Relaxed crystal structures

Sr4SnO6 (Cmce), relaxed in r2SCAN:
{"group": "Cmce", "cell": {"a": 23.283, "b": 5.49, "c": 5.49}, "sites": [["Sn", "4a", 0, 0, 0], ["Sr", "8d", 0.1967, 0, 0], ["Sr", "8d", 0.4129, 0, 0], ["O", "8d", 0.0911, 0, 0], ["O", "8d", 0.3039, 0, 0], ["O", "8f", 0, 0.3096, 0.1904]]}
